Relaxed surfaces of InCd6O8 (Fm-3m)

Miller indices refer to the conventional cell with roughly a = 9.4 Å. A slab's termination, or an adsorbate's site, needn't be the most stable one. Unless it was free, the lattice is the bulk crystal's, which may come from another functional.

A (100) slab with H added as an adsorbate (12 Cd, 1 H, 2 In and 16 O atoms), relaxed in RPBE with the first 15 atoms held:
31
Lattice="6.7682 0 0 0 6.7682 0 0 0 21.7393" pbc="T T F"
O 0 0 5.769
O 3.384 0 6.14
O 0 3.384 6.14
Cd 1.637 1.637 6.171
Cd 5.131 1.637 6.171
O 3.384 3.384 6.205
Cd 1.637 5.131 6.171
Cd 5.131 5.131 6.171
Cd 3.384 0 8.513
O 1.82 1.82 8.513
O 4.948 1.82 8.513
Cd 0 3.384 8.513
In 3.384 3.384 8.513
O 1.82 4.948 8.513
O 4.948 4.948 8.513
O 3.372 3.396 10.746
Cd 1.676 1.704 10.945
Cd 5.084 1.684 10.879
Cd 1.701 5.068 10.882
Cd 5.065 5.092 10.945
O 3.382 0.009 10.966
O 6.759 3.386 10.966
O 0.061 6.707 11.137
In 6.714 0.054 13.305
O 5.183 1.585 13.306
Cd 3.379 0.252 13.358
O 1.474 1.489 13.43
Cd 6.516 3.389 13.358
O 1.655 5.114 13.413
O 5.279 5.294 13.43
H 2.238 4.53 13.93

A (100) slab with H added as an adsorbate (12 Cd, 1 H, 2 In and 16 O atoms), relaxed in RPBE with the first 15 atoms held:
31
Lattice="6.7682 0 0 0 6.7682 0 0 0 21.7393" pbc="T T F"
Cd 3.384 0 5.89
O 1.524 1.524 5.929
O 5.244 1.524 5.929
Cd 0 3.384 5.89
O 1.524 5.244 5.929
O 5.244 5.244 5.929
In 0 0 5.979
O 0 0 8.152
O 3.384 0 8.333
Cd 1.692 1.692 8.333
Cd 5.076 1.692 8.333
O 0 3.384 8.333
Cd 1.692 5.076 8.333
Cd 5.076 5.076 8.333
O 3.384 3.384 8.513
Cd 3.384 0 10.725
Cd 0 3.384 10.725
In 3.384 3.384 10.72
O 1.828 1.828 10.807
O 4.94 1.828 10.807
O 1.828 4.94 10.807
O 4.94 4.94 10.807
Cd 1.721 1.721 13.083
Cd 5.048 1.721 13.083
Cd 1.721 5.048 13.083
Cd 5.048 5.048 13.083
O 3.384 0 13.199
O 0 3.384 13.199
O 3.384 3.384 13.173
O 0 0 13.76
H 0 0 14.734

A (100) slab (12 Cd, 2 In and 16 O atoms), relaxed in RPBE with the first 15 atoms held:
30
Lattice="6.7682 0 0 0 6.7682 0 0 0 21.7393" pbc="T T F"
O 0 0 5.769
O 3.384 0 6.14
O 0 3.384 6.14
Cd 1.637 1.637 6.171
Cd 5.131 1.637 6.171
O 3.384 3.384 6.205
Cd 1.637 5.131 6.171
Cd 5.131 5.131 6.171
Cd 3.384 0 8.513
O 1.82 1.82 8.513
O 4.948 1.82 8.513
Cd 0 3.384 8.513
In 3.384 3.384 8.513
O 1.82 4.948 8.513
O 4.948 4.948 8.513
O 3.382 3.386 10.734
O 3.385 0.001 10.932
Cd 1.693 1.693 10.927
Cd 5.075 1.694 10.928
O 6.767 3.384 10.932
Cd 1.692 5.076 10.926
Cd 5.075 5.076 10.927
O 0.001 6.767 11.037
In 6.767 0.001 13.237
O 1.52 1.523 13.316
O 5.246 1.522 13.316
O 1.521 5.248 13.318
O 5.246 5.248 13.316
Cd 0.001 3.384 13.364
Cd 3.384 6.767 13.364
